Relaxed point defects in PrNdLi2Te4 (P2/m)

Each is one defect in a periodic cell, named by the atoms that it adds and removes. Nearby atoms may have rearranged, and its site needn't be the most stable one. Unless it was free, the lattice is the bulk crystal's, which may come from another functional.

Te in place of one Nd atom (Li16Nd7Pr8Te33, charge +1), relaxed in r2SCAN:
64
Lattice="1.3349 8.9945 -7.5156 1.3349 -8.9945 -7.5156 -14.826 0 -0.055" pbc="T T T"
Pr 2.655 -0.004 -15.022
Te -6.817 -0.003 -14.134
Li -9.104 -2.252 -13.168
Li -9.115 2.247 -13.169
Nd -1.466 -0.002 -13.013
Te -10.832 0.001 -12.188
Te -3.467 -2.271 -12.107
Te -3.468 2.265 -12.105
Li -5.325 0.003 -11.356
Li -12.814 -2.255 -11.309
Li -12.819 2.259 -11.307
Te -7.538 -2.067 -10.46
Te -7.537 2.07 -10.453
Te 0.011 -4.501 -10.351
Te 0.008 4.5 -10.355
Te -0.002 -0.001 -10.325
Te -9.293 -0.006 -9.563
Nd -9.418 -4.518 -9.533
Li -1.743 -2.256 -9.506
Li -1.743 2.258 -9.505
Nd -9.415 4.524 -9.532
Te -11.432 -6.759 -8.503
Te -4.054 -4.476 -8.495
Te -11.431 -2.248 -8.546
Te -4.043 -0.003 -8.462
Te -11.422 2.245 -8.547
Te -4.055 4.473 -8.495
Te -11.432 6.754 -8.501
Pr -13.466 -0.006 -7.583
Pr -6.089 -6.745 -7.541
Pr 1.327 -4.499 -7.516
Pr -6.086 -2.251 -7.523
Pr -6.084 2.243 -7.518
Pr 1.321 4.502 -7.511
Pr -6.093 6.737 -7.543
Te -8.267 -0.001 -6.735
Te -0.732 -6.75 -6.578
Te -8.144 -4.508 -6.582
Te -0.724 -2.254 -6.6
Te -0.719 2.244 -6.602
Te -8.144 4.496 -6.582
Te -0.736 6.75 -6.578
Li -10.439 -2.246 -5.639
Nd -2.737 -0.001 -5.562
Li -10.437 2.242 -5.641
Nd -2.786 -4.501 -5.55
Nd -2.78 4.493 -5.549
Te -12.157 -4.488 -4.753
Te -12.186 -0.001 -4.751
Te -12.157 4.487 -4.756
Te -4.757 -2.215 -4.61
Te -4.756 2.209 -4.611
Li -6.546 -4.302 -3.901
Li -6.544 4.295 -3.907
Li 0.668 -2.253 -3.78
Li -14.151 2.26 -3.837
Li -6.653 -0.003 -3.464
Te -8.702 -2.27 -2.987
Te -8.702 2.266 -2.986
Te -1.314 -0.001 -2.811
Nd -10.688 -0.006 -2.062
Li -3.062 -2.25 -1.97
Li -3.062 2.253 -1.972
Te -5.337 -0.005 -0.926

Te in place of one Nd atom (Li16Nd7Pr8Te33, charge -1), loosely relaxed in r2SCAN:
64
Lattice="1.3349 8.9945 -7.5156 1.3349 -8.9945 -7.5156 -14.826 0 -0.055" pbc="T T T"
Pr -12.095 -0.003 -15.052
Te -6.812 0.031 -14.155
Nd -1.48 -0.033 -13.032
Li -9.165 2.159 -12.934
Te -3.438 -2.308 -12.154
Te -10.826 -0.164 -12.191
Te -3.44 2.261 -12.166
Li -5.408 0.27 -11.35
Li 1.948 -2.247 -11.238
Li -12.79 2.279 -11.158
Li -5.513 4.575 -11.208
Te -6.933 -2.229 -10.696
Te -7.276 2.431 -10.598
Te -0.042 -4.547 -10.342
Te -0.039 -0.009 -10.326
Te -0.015 4.483 -10.326
Te -9.003 -0.76 -9.714
Nd -9.348 4.412 -9.576
Nd -9.372 -4.092 -9.55
Li -1.758 -2.275 -9.476
Li -1.78 2.243 -9.492
Te -11.418 6.757 -8.566
Te -11.4 -6.69 -8.469
Te -3.96 -4.535 -8.505
Te -3.933 0.029 -8.496
Te -11.424 2.266 -8.482
Te -3.992 4.554 -8.504
Te -11.726 -2.354 -8.34
Pr -6.082 2.252 -7.723
Pr -6.126 -6.684 -7.58
Pr -5.958 -2.23 -7.562
Pr -13.472 0.041 -7.591
Pr -13.456 4.482 -7.576
Pr -6.107 6.763 -7.571
Pr 1.253 -4.601 -7.494
Te -8.183 -0.091 -6.907
Te -8.108 -4.38 -6.686
Te -0.752 -2.257 -6.571
Te -0.736 2.27 -6.568
Te -8.11 4.473 -6.632
Te -0.734 6.748 -6.584
Te -0.747 -6.83 -6.513
Li -10.44 6.7 -5.825
Li -10.564 -2.281 -5.587
Li -10.563 2.313 -5.606
Nd -2.783 4.484 -5.568
Nd -2.769 -4.51 -5.538
Nd -2.732 -0.006 -5.526
Te -12.227 -4.544 -4.715
Te -12.215 0.029 -4.721
Te -4.802 2.191 -4.707
Te -12.173 4.561 -4.723
Te -4.757 -2.24 -4.623
Li -6.648 4.129 -3.914
Li 0.633 -2.289 -3.776
Li -14.167 2.248 -3.74
Li -6.674 -0.005 -3.482
Te -8.74 -2.175 -2.99
Te -8.784 2.357 -2.991
Te -1.335 -0.012 -2.784
Nd -10.709 0.089 -2.052
Li -3.125 2.212 -1.956
Li -3.08 -2.286 -1.944
Te -5.367 0.028 -0.955

Te in place of one Nd atom (Li16Nd7Pr8Te33, charge -3), relaxed in r2SCAN:
64
Lattice="1.3349 8.9945 -7.5156 1.3349 -8.9945 -7.5156 -14.826 0 -0.055" pbc="T T T"
Te -6.756 0.078 -14.155
Nd -1.427 0.072 -13.078
Li -9.231 2.204 -12.937
Te -3.334 -2.197 -12.207
Te -11.128 0.111 -12.194
Te -3.433 2.286 -12.12
Li 1.973 -2.164 -11.186
Li -5.838 -0.009 -11.206
Li -12.798 2.315 -11.191
Li -5.56 4.514 -11.139
Te -8.678 -1.326 -10.94
Te -7.33 2.389 -10.527
Te -0.018 -4.469 -10.351
Te -0.107 0.011 -10.288
Te 0.048 4.498 -10.307
Te -6.407 -2.903 -10.246
Nd -9.251 -4.131 -9.621
Nd -9.375 4.419 -9.569
Li -1.826 -2.274 -9.491
Li -1.811 2.29 -9.504
Li -1.803 -6.674 -9.444
Te -11.393 -6.667 -8.494
Te -11.51 -2.233 -8.465
Te -11.426 2.279 -8.479
Te -4.034 4.52 -8.478
Te -11.449 6.758 -8.502
Te -3.886 -4.487 -8.369
Te -4.052 0.012 -8.448
Pr -13.444 -8.929 -7.554
Pr -13.464 -4.457 -7.595
Pr -13.403 0.025 -7.612
Pr -6.169 2.22 -7.614
Pr -6.061 6.812 -7.554
Pr -6.071 -6.627 -7.544
Pr -13.458 4.478 -7.537
Pr -6.133 -2.146 -7.262
Te -0.713 -6.703 -6.572
Te -8.198 -4.436 -6.596
Te -0.72 -2.204 -6.557
Te -0.746 2.258 -6.616
Te -8.165 4.552 -6.639
Te -0.727 6.786 -6.639
Te -8.11 0.074 -6.423
Li -10.358 -2.184 -5.675
Li -10.379 2.104 -5.659
Li -10.738 6.494 -5.745
Nd -2.773 0.034 -5.554
Nd -2.777 4.54 -5.589
Nd -2.772 -4.46 -5.495
Te -12.197 -4.44 -4.732
Te -12.209 -0.017 -4.714
Te -12.265 4.37 -4.694
Te -4.74 2.286 -4.636
Te -4.685 -2.216 -4.465
Li -6.943 3.952 -4.23
Li 0.647 -2.224 -3.799
Li -6.829 0.089 -3.83
Li 0.641 2.223 -3.726
Te -8.759 -2.212 -2.92
Te -8.799 2.251 -2.922
Te -1.343 0.066 -2.821
Li -2.986 -2.243 -1.974
Nd -10.731 0.042 -1.986
Te -5.367 0.087 -0.969

Te in place of one Nd atom (Li16Nd7Pr8Te33, charge -2, atomic moments summing to 0.6 μB), loosely relaxed in r2SCAN:
64
Lattice="1.3349 8.9945 -7.5156 1.3349 -8.9945 -7.5156 -14.826 0 -0.055" pbc="T T T"
Te -6.791 0.026 -14.099
Nd -1.427 0.051 -13.071
Li -9.185 2.268 -12.948
Te -3.322 -2.206 -12.202
Te -11.054 0.033 -12.186
Te -3.407 2.291 -12.122
Li 1.953 -2.245 -11.165
Li -5.786 0.051 -11.222
Li -12.823 2.405 -11.123
Li -5.541 4.522 -11.137
Te -8.828 -1.211 -10.703
Te -7.318 2.4 -10.532
Te -0.02 -4.495 -10.351
Te -6.516 -2.806 -10.315
Te -0.01 0.028 -10.332
Te 0.025 4.524 -10.333
Nd -9.294 -4.188 -9.6
Nd -9.363 4.413 -9.576
Li -1.791 -2.255 -9.527
Li -1.779 2.291 -9.525
Te -11.392 -6.689 -8.474
Te -4.049 0.01 -8.463
Te -11.418 2.279 -8.477
Te -4.024 4.526 -8.486
Te -11.431 6.754 -8.493
Te -3.997 -4.442 -8.403
Te -11.527 -2.258 -8.406
Pr -13.478 -4.483 -7.595
Pr -13.397 0.025 -7.605
Pr -6.167 2.221 -7.634
Pr -13.466 4.48 -7.56
Pr -6.055 6.8 -7.552
Pr -6.111 -6.657 -7.508
Pr -6.168 -2.128 -7.277
Te -0.707 -6.732 -6.562
Te -8.2 -4.436 -6.593
Te -0.735 -2.217 -6.602
Te -0.735 2.258 -6.625
Te -8.158 4.55 -6.633
Te -0.723 6.788 -6.634
Te -8.124 0.083 -6.447
Li -10.563 6.468 -5.763
Li -10.362 -2.177 -5.632
Nd -2.764 0.034 -5.587
Li -10.392 2.106 -5.649
Nd -2.769 4.534 -5.595
Nd -2.766 -4.464 -5.532
Te -12.217 -4.454 -4.725
Te -12.221 -0.012 -4.695
Te -12.242 4.418 -4.717
Te -4.743 2.277 -4.647
Te -4.684 -2.22 -4.491
Li -6.934 3.951 -4.188
Li 0.646 -2.24 -3.83
Li -6.818 0.07 -3.845
Li 0.656 2.225 -3.731
Te -8.754 -2.205 -2.919
Te -8.79 2.248 -2.903
Te -1.336 0.047 -2.841
Li -3.023 -2.24 -1.958
Nd -10.721 0.04 -1.984
Li -3.143 2.286 -1.952
Te -5.367 0.093 -0.963
Pr -14.798 0.04 -0.106

Li in place of one Te atom (Li17Nd8Pr8Te31, charge +3), relaxed in r2SCAN:
64
Lattice="1.3349 8.9945 -7.5156 1.3349 -8.9945 -7.5156 -14.826 0 -0.055" pbc="T T T"
Te -6.655 -0.004 -14.227
Nd -1.489 -0.009 -13.051
Te -3.473 -2.275 -12.177
Te -3.469 2.272 -12.179
Li -8.146 -0.009 -12.139
Li -5.088 0.007 -11.408
Li 1.589 -2.536 -11.107
Li 1.605 2.546 -11.12
Te -7.678 -2.131 -10.516
Te -7.675 2.12 -10.517
Te 0.066 0 -10.378
Te -0.095 -4.627 -10.304
Te -0.093 4.623 -10.31
Nd -9.461 -4.544 -9.492
Li -1.804 -2.259 -9.548
Li -1.802 2.269 -9.544
Nd -9.457 4.53 -9.495
Nd -9.417 -0.008 -8.93
Te -3.962 -4.492 -8.572
Te -3.999 0.001 -8.645
Te -3.964 4.486 -8.573
Te -11.524 -2.261 -8.487
Te -11.522 2.259 -8.481
Te -11.388 -6.814 -8.181
Te -11.383 6.8 -8.177
Pr -6.017 -6.712 -7.66
Pr -5.998 -2.274 -7.678
Pr -6 2.267 -7.678
Pr -6.011 6.709 -7.657
Pr 1.279 -4.54 -7.502
Pr 1.242 -0.006 -7.496
Pr 1.27 4.535 -7.496
Te -8.065 -4.444 -6.644
Te -0.778 -2.267 -6.641
Te -0.778 2.257 -6.64
Te -8.064 4.44 -6.643
Te -0.697 -6.801 -6.5
Te -0.695 6.797 -6.502
Te -7.963 -0.004 -6.39
Li -10.202 -5.851 -5.667
Nd -2.846 -0.001 -5.704
Li -10.211 5.833 -5.666
Nd -2.802 -4.499 -5.569
Nd -2.802 4.503 -5.567
Li -10.627 -2.226 -5.436
Li -10.637 2.214 -5.43
Te -4.79 -2.237 -4.718
Te -12.316 -0.007 -4.667
Te -4.793 2.231 -4.716
Te -12.351 -4.441 -4.64
Te -12.358 4.427 -4.635
Li -6.653 -4.35 -3.946
Li 0.513 -2.253 -3.901
Li 0.516 2.247 -3.888
Li -6.661 4.36 -3.947
Li -6.65 0.001 -3.698
Te -8.792 -2.285 -3.008
Te -8.791 2.274 -3.007
Te -1.434 0 -2.942
Nd -10.725 -0.003 -2.04
Li -3.301 -2.231 -1.94
Li -3.3 2.232 -1.94
Te -5.294 0.001 -1.023
Pr -0.172 -0.007 -0.292

Li in place of one Te atom (Li17Nd8Pr8Te31, charge +2, atomic moments summing to 0.4 μB), loosely relaxed in r2SCAN:
64
Lattice="1.3349 8.9945 -7.5156 1.3349 -8.9945 -7.5156 -14.826 0 -0.055" pbc="T T T"
Te -6.65 -0.006 -14.211
Nd -1.452 -0.005 -13.075
Te -3.459 -2.28 -12.193
Te -3.457 2.274 -12.194
Li -8.109 -0.006 -12.095
Li -5.05 0.002 -11.416
Li 1.585 -2.544 -11.111
Li 1.596 2.55 -11.121
Te -7.677 -2.133 -10.502
Te -7.675 2.126 -10.501
Te 0.072 0 -10.394
Te -0.103 -4.627 -10.319
Te -0.099 4.624 -10.321
Li -1.803 -2.26 -9.558
Li -1.802 2.267 -9.556
Nd -9.491 -4.535 -9.469
Nd -9.491 4.525 -9.471
Nd -9.448 -0.005 -8.925
Te -4.01 -0.001 -8.652
Te -3.978 -4.488 -8.585
Te -3.979 4.485 -8.585
Te -11.522 -2.265 -8.476
Te -11.521 2.264 -8.47
Te -11.384 -6.812 -8.182
Te -11.381 6.804 -8.18
Pr -6.026 -6.717 -7.66
Pr -6.018 -2.263 -7.674
Pr -6.018 2.256 -7.671
Pr -6.024 6.711 -7.658
Pr 1.274 -4.538 -7.506
Pr 1.252 -0.004 -7.496
Pr 1.269 4.534 -7.502
Te -0.78 -2.266 -6.65
Te -8.061 -4.451 -6.627
Te -0.78 2.257 -6.65
Te -8.061 4.444 -6.629
Te -0.71 -6.796 -6.514
Te -0.713 6.79 -6.515
Te -7.963 -0.004 -6.384
Li -10.203 -5.856 -5.651
Nd -2.797 -0.002 -5.727
Nd -2.759 -4.497 -5.593
Nd -2.76 4.495 -5.593
Li -10.207 5.841 -5.648
Li -10.625 -2.227 -5.406
Li -10.634 2.217 -5.4
Te -4.779 -2.236 -4.731
Te -12.313 -0.005 -4.657
Te -4.782 2.229 -4.731
Te -12.355 -4.445 -4.637
Te -12.361 4.436 -4.632
Li -6.652 4.353 -3.953
Li -6.649 -4.35 -3.949
Li 0.512 -2.256 -3.899
Li 0.511 2.25 -3.891
Li -6.655 0.001 -3.708
Te -8.802 -2.286 -2.989
Te -8.802 2.279 -2.989
Te -1.428 -0.001 -2.945
Li -3.31 -2.231 -1.962
Nd -10.754 -0.003 -2.013
Li -3.31 2.229 -1.961
Te -5.302 -0.001 -1.033
Pr -0.173 -0.007 -0.276

Li in place of one Pr atom (Li17Nd8Pr7Te32, charge -2), relaxed in r2SCAN:
64
Lattice="1.3349 8.9945 -7.5156 1.3349 -8.9945 -7.5156 -14.826 0 -0.055" pbc="T T T"
Te -6.787 -0.005 -14.112
Li -9.158 -2.215 -13.116
Nd -1.366 -0.004 -13.117
Li -9.178 2.215 -13.098
Te -10.887 -0.001 -12.338
Te -3.424 -2.228 -12.133
Te -3.423 2.23 -12.134
Li -12.791 -2.184 -11.415
Li -12.786 2.19 -11.419
Li -5.411 0.002 -11.265
Te -7.396 -2.258 -10.482
Te -7.399 2.26 -10.483
Te 0.009 -4.475 -10.347
Te 0.004 0.002 -10.338
Te 0.008 4.477 -10.348
Nd -9.43 -0.002 -9.673
Nd -9.404 -4.538 -9.522
Li -1.75 -2.24 -9.502
Li -1.753 2.247 -9.501
Nd -9.401 4.539 -9.522
Te -11.432 -6.756 -8.479
Te -4.03 -4.485 -8.487
Te -11.437 -2.249 -8.489
Te -3.99 0.002 -8.451
Te -11.433 2.255 -8.49
Te -4.031 4.486 -8.487
Te -11.426 6.76 -8.485
Li -13.482 -8.973 -7.571
Pr -13.487 -4.581 -7.574
Pr -13.486 0 -7.568
Pr -6.076 -6.746 -7.544
Pr -6.077 -2.224 -7.542
Pr -6.079 2.226 -7.545
Pr 1.333 4.588 -7.517
Pr -6.07 6.747 -7.546
Te -0.719 -6.754 -6.604
Te -8.121 -4.486 -6.599
Te -0.714 -2.253 -6.595
Te -8.163 0 -6.636
Te -0.716 2.248 -6.598
Te -8.12 4.489 -6.6
Te -0.72 6.757 -6.608
Nd -2.75 -4.535 -5.565
Li -10.401 -2.238 -5.589
Li -10.402 2.236 -5.588
Nd -2.747 4.543 -5.567
Nd -2.721 0.001 -5.415
Te -12.164 -4.474 -4.741
Te -12.158 0 -4.746
Te -12.166 4.475 -4.74
Te -4.754 -2.258 -4.604
Te -4.758 2.26 -4.607
Li -6.745 -4.497 -3.785
Li -6.744 0 -3.825
Li -6.746 4.497 -3.784
Li 0.63 -2.172 -3.699
Li 0.625 2.199 -3.69
Te -8.732 -2.226 -2.952
Te -8.73 2.228 -2.952
Te -1.263 0.009 -2.756
Li -2.979 -2.197 -1.99
Nd -10.786 0.003 -1.974
Li -3.005 2.202 -1.979
Te -5.362 0.004 -0.979

Pr in place of one Te atom (Li16Nd8Pr9Te31, charge +5), relaxed in r2SCAN:
64
Lattice="1.3349 8.9945 -7.5156 1.3349 -8.9945 -7.5156 -14.826 0 -0.055" pbc="T T T"
Te -6.836 -0.002 -14.06
Nd -1.589 0 -13.05
Te -3.456 -2.281 -12.085
Te -3.453 2.276 -12.082
Li -12.805 -3.617 -11.354
Pr -12.758 0 -11.372
Li -12.81 3.62 -11.36
Li -5.458 -0.001 -11.329
Te -7.486 -2.179 -10.53
Te -7.484 2.182 -10.53
Te -0.149 -4.797 -10.212
Te -0.15 4.8 -10.21
Te -0.529 -0.001 -10.041
Nd -9.321 -4.519 -9.604
Nd -9.321 4.518 -9.607
Li -1.966 -2.565 -9.385
Li -1.963 2.566 -9.384
Nd -9.203 0.002 -9.179
Te -11.66 -2.133 -9.139
Te -11.665 2.137 -9.142
Te -4.075 0 -8.58
Te -11.386 -6.771 -8.433
Te -3.941 -4.591 -8.447
Te -3.941 4.591 -8.449
Te -11.385 6.77 -8.433
Pr -5.994 -2.31 -7.66
Pr -5.994 2.308 -7.659
Pr -13.463 -4.504 -7.595
Pr -13.459 4.502 -7.595
Pr -6.093 -6.746 -7.478
Pr -6.094 6.746 -7.482
Pr 1.302 0 -7.331
Te -8.127 -4.414 -6.67
Te -8.128 4.412 -6.671
Te -0.704 -2.292 -6.555
Te -0.705 2.291 -6.555
Te -8.032 -0.002 -6.479
Te -0.355 -6.881 -6.035
Te -0.35 6.878 -6.03
Li -9.963 -6.311 -5.793
Li -9.961 6.309 -5.79
Nd -2.862 -0.001 -5.726
Nd -2.793 -4.5 -5.488
Nd -2.792 4.499 -5.491
Li -10.034 -2.111 -5.405
Li -10.037 2.11 -5.398
Te -11.932 -4.228 -4.908
Te -11.933 4.226 -4.904
Te -12.029 -0.003 -4.761
Te -4.793 -2.243 -4.704
Te -4.791 2.241 -4.704
Li -14.099 -2.077 -3.901
Li -14.102 2.077 -3.895
Li -6.701 -4.412 -3.83
Li -6.7 4.409 -3.84
Li -6.65 0.001 -3.672
Te -1.455 0.002 -2.964
Te -8.64 -2.241 -2.91
Te -8.64 2.243 -2.909
Li -3.468 -2.141 -2.148
Li -3.466 2.143 -2.144
Nd -10.623 0 -1.971
Te -5.28 0 -0.925
Pr -0.067 -0.002 -0.42

Pr in place of one Te atom (Li16Nd8Pr9Te31, charge +4, atomic moments summing to 0.4 μB), relaxed in r2SCAN:
64
Lattice="1.3349 8.9945 -7.5156 1.3349 -8.9945 -7.5156 -14.826 0 -0.055" pbc="T T T"
Te -6.834 -0.001 -14.063
Nd -1.575 0 -13.065
Te -3.439 -2.283 -12.097
Te -3.439 2.279 -12.094
Pr -12.746 0.001 -11.372
Li -12.809 3.622 -11.353
Li -12.807 -3.62 -11.35
Li -5.457 -0.001 -11.326
Te -7.496 -2.175 -10.515
Te -7.493 2.178 -10.515
Te -0.163 -4.785 -10.213
Te -0.161 4.79 -10.21
Te -0.547 0.001 -10.061
Nd -9.354 -4.521 -9.586
Nd -9.354 4.52 -9.589
Li -1.959 -2.566 -9.391
Li -1.955 2.569 -9.39
Nd -9.233 0.003 -9.159
Te -11.662 -2.141 -9.134
Te -11.665 2.145 -9.135
Te -4.065 0 -8.582
Te -3.951 -4.586 -8.466
Te -3.951 4.586 -8.468
Te -11.379 -6.766 -8.435
Te -11.379 6.765 -8.434
Pr -5.98 -2.304 -7.657
Pr -5.981 2.303 -7.655
Pr -13.465 -4.5 -7.596
Pr -13.462 4.497 -7.595
Pr -6.089 -6.749 -7.477
Pr -6.09 6.748 -7.48
Pr 1.293 -0.002 -7.396
Te -8.122 -4.413 -6.658
Te -8.123 4.411 -6.66
Te -0.703 -2.287 -6.547
Te -8.031 -0.002 -6.469
Te -0.703 2.285 -6.549
Te -0.353 -6.869 -6.029
Te -0.352 6.865 -6.026
Li -9.961 -6.308 -5.783
Li -9.96 6.306 -5.78
Nd -2.814 -0.001 -5.726
Nd -2.765 -4.497 -5.514
Nd -2.766 4.494 -5.517
Li -10.051 -2.107 -5.388
Li -10.054 2.105 -5.383
Te -11.925 -4.235 -4.902
Te -11.927 4.232 -4.898
Te -12.042 -0.002 -4.78
Te -4.781 -2.241 -4.715
Te -4.781 2.239 -4.715
Li -14.105 -2.053 -3.9
Li -14.108 2.054 -3.893
Li -6.695 -4.402 -3.837
Li -6.695 4.4 -3.848
Li -6.652 0 -3.674
Te -8.645 -2.243 -2.906
Te -1.46 0.005 -2.928
Te -8.645 2.245 -2.905
Li -3.461 -2.141 -2.165
Li -3.461 2.144 -2.161
Nd -10.663 0 -1.976
Te -5.29 -0.001 -0.938
Pr -0.057 -0.001 -0.371

Pr in place of one Li atom (Li15Nd8Pr9Te32, charge +2), loosely relaxed in r2SCAN:
64
Lattice="1.3349 8.9945 -7.5156 1.3349 -8.9945 -7.5156 -14.826 0 -0.055" pbc="T T T"
Te -6.813 -0.013 -14.104
Nd -1.514 -0.04 -13.074
Te -10.795 -0.029 -12.298
Te -3.45 -2.267 -12.119
Te -3.428 2.244 -12.112
Li 2.004 -2.387 -11.277
Li -5.41 -0.006 -11.304
Pr -12.821 2.246 -11.33
Te -7.372 -2.266 -10.489
Te -7.389 2.245 -10.497
Te -0.026 -4.51 -10.356
Te -0.02 -0.031 -10.31
Te -0.029 4.516 -10.309
Nd -9.344 -4.51 -9.523
Nd -9.303 -0.026 -9.536
Nd -9.303 4.518 -9.539
Li -1.934 -2.391 -9.429
Li -1.914 2.251 -9.418
Te -11.429 -6.747 -8.505
Te -4.009 -4.514 -8.476
Te -11.423 -2.233 -8.527
Te -4.006 -0.009 -8.503
Te -4.008 4.506 -8.501
Te -11.425 6.728 -8.532
Te -11.395 2.248 -8.445
Pr 1.338 -4.471 -7.613
Pr -6.066 2.247 -7.578
Pr -6.091 -6.749 -7.522
Pr -6.074 -2.252 -7.547
Pr -13.493 -0.03 -7.481
Pr -13.496 4.525 -7.479
Pr -6.075 6.745 -7.543
Te -0.766 -6.748 -6.647
Te -8.146 -4.491 -6.59
Te -0.727 -2.266 -6.566
Te -8.142 0.009 -6.615
Te -0.73 2.244 -6.584
Te -8.146 4.481 -6.617
Te -0.724 6.758 -6.572
Li -10.241 -6.743 -5.676
Li -10.223 -2.11 -5.669
Li -10.225 6.603 -5.669
Nd -2.852 -4.466 -5.558
Nd -2.811 -0.001 -5.573
Nd -2.807 4.495 -5.57
Li -10.285 2.251 -5.436
Te -12.132 -4.473 -4.788
Te -12.127 0.012 -4.734
Te -12.127 4.486 -4.734
Te -4.785 -2.237 -4.607
Te -4.791 2.244 -4.639
Li -6.744 -4.496 -3.787
Li 0.669 -2.093 -3.762
Li -6.745 0.02 -3.788
Li 0.669 2.253 -3.76
Li -6.743 4.475 -3.789
Te -8.707 -2.236 -2.971
Te -8.696 2.248 -2.941
Te -1.363 0.011 -2.849
Li -3.203 2.251 -2.144
Nd -10.678 0.007 -2.007
Li -3.265 -2.109 -1.912
Te -5.346 0.011 -0.96
Pr 0.002 -0.033 -0.097

Pr in place of one Li atom (Li15Nd8Pr9Te32, charge +1, atomic moments summing to 0.4 μB), relaxed in r2SCAN:
64
Lattice="1.3349 8.9945 -7.5156 1.3349 -8.9945 -7.5156 -14.826 0 -0.055" pbc="T T T"
Te -6.81 -0.01 -14.091
Li -8.907 2.251 -13.178
Nd -1.478 -0.034 -13.103
Te -10.794 -0.028 -12.297
Te -3.439 -2.267 -12.137
Te -3.422 2.244 -12.129
Li 2.003 -2.393 -11.276
Li -5.41 -0.007 -11.304
Pr 2.001 2.249 -11.279
Te -7.381 -2.263 -10.472
Te -7.397 2.246 -10.482
Te -0.022 -4.509 -10.356
Te -0.021 -0.031 -10.31
Te -0.031 4.52 -10.312
Nd -9.387 -4.503 -9.498
Nd -9.339 -0.036 -9.505
Nd -9.341 4.527 -9.509
Li -1.937 -2.398 -9.44
Li -1.914 2.251 -9.433
Te -11.429 -6.748 -8.5
Te -4.014 -4.514 -8.494
Te -11.432 -2.235 -8.514
Te -4.01 -0.009 -8.516
Te -4.013 4.506 -8.515
Te -11.432 6.732 -8.516
Te -11.396 2.245 -8.445
Pr 1.336 -4.473 -7.605
Pr -6.063 2.246 -7.573
Pr -6.09 -6.749 -7.52
Pr -6.079 -2.25 -7.549
Pr -13.492 -0.031 -7.487
Pr -13.494 4.523 -7.49
Pr -6.079 6.744 -7.546
Te -0.758 -6.75 -6.65
Te -8.141 -4.493 -6.577
Te -0.726 -2.265 -6.577
Te -8.137 0.014 -6.598
Te -0.723 2.243 -6.595
Te -8.141 4.478 -6.598
Te -0.724 6.757 -6.579
Li -10.218 -2.102 -5.658
Li -10.22 6.596 -5.655
Nd -2.812 -4.471 -5.587
Nd -2.767 0.005 -5.595
Nd -2.765 4.489 -5.596
Li -10.293 2.249 -5.425
Te -12.128 -4.472 -4.785
Te -12.132 0.009 -4.737
Te -12.133 4.485 -4.737
Te -4.774 -2.239 -4.621
Te -4.783 2.247 -4.649
Li -6.744 -4.496 -3.788
Li -14.156 -2.09 -3.817
Li -6.744 0.019 -3.789
Li 0.668 2.252 -3.761
Li -6.745 4.476 -3.788
Te -8.714 -2.236 -2.957
Te -8.706 2.246 -2.927
Te -1.356 0.009 -2.844
Li -3.194 2.25 -2.154
Nd -10.722 0.001 -1.984
Li -3.268 -2.101 -1.922
Te -5.351 0.013 -0.979
Pr 0.001 -0.03 -0.09

Nd in place of one Te atom (Li16Nd9Pr8Te31, charge +5), loosely relaxed in r2SCAN:
64
Lattice="1.3349 8.9945 -7.5156 1.3349 -8.9945 -7.5156 -14.826 0 -0.055" pbc="T T T"
Te -6.835 -0.002 -14.058
Nd -1.591 -0.004 -13.063
Te -3.446 -2.281 -12.087
Te -3.442 2.277 -12.084
Li -12.803 -3.618 -11.355
Nd -12.776 -0.001 -11.36
Li -12.807 3.62 -11.362
Li -5.45 -0.001 -11.332
Te -7.487 -2.171 -10.526
Te -7.483 2.176 -10.526
Te -0.152 -4.798 -10.2
Te -0.153 4.801 -10.202
Te -0.554 0 -10.029
Nd -9.317 -4.521 -9.61
Nd -9.316 4.521 -9.614
Li -1.976 -2.565 -9.38
Li -1.973 2.566 -9.377
Nd -9.209 0.001 -9.17
Te -11.678 2.142 -9.15
Te -11.672 -2.136 -9.149
Te -4.075 0.001 -8.584
Te -3.942 4.596 -8.451
Te -11.394 -6.764 -8.437
Te -3.939 -4.598 -8.447
Te -11.389 6.762 -8.436
Pr -5.983 -2.309 -7.667
Pr -5.982 2.306 -7.663
Pr -13.462 -4.501 -7.595
Pr -13.463 4.502 -7.594
Pr -6.091 -6.739 -7.474
Pr -6.088 6.74 -7.475
Pr 1.298 -0.001 -7.319
Te -8.127 -4.406 -6.672
Te -8.127 4.405 -6.674
Te -0.699 -2.306 -6.564
Te -0.699 2.303 -6.564
Te -8.021 -0.002 -6.479
Te -0.345 -6.876 -6.027
Te -0.338 6.874 -6.02
Li -9.964 -6.306 -5.796
Li -9.963 6.303 -5.791
Nd -2.854 -0.001 -5.723
Nd -2.794 -4.495 -5.487
Nd -2.791 4.497 -5.491
Li -10.028 -2.102 -5.4
Li -10.031 2.1 -5.393
Te -11.925 -4.218 -4.917
Te -11.928 4.215 -4.915
Te -12.033 -0.003 -4.765
Te -4.792 -2.245 -4.711
Te -4.792 2.243 -4.709
Li -14.102 -2.079 -3.903
Li -14.105 2.079 -3.897
Li -6.699 -4.416 -3.828
Li -6.698 4.414 -3.837
Li -6.651 0.001 -3.675
Te -8.64 -2.245 -2.905
Te -1.449 0.003 -2.948
Te -8.638 2.246 -2.904
Li -3.47 -2.135 -2.153
Li -3.468 2.137 -2.149
Nd -10.626 0.002 -1.98
Te -5.29 0.001 -0.93
Pr -0.072 -0.003 -0.42
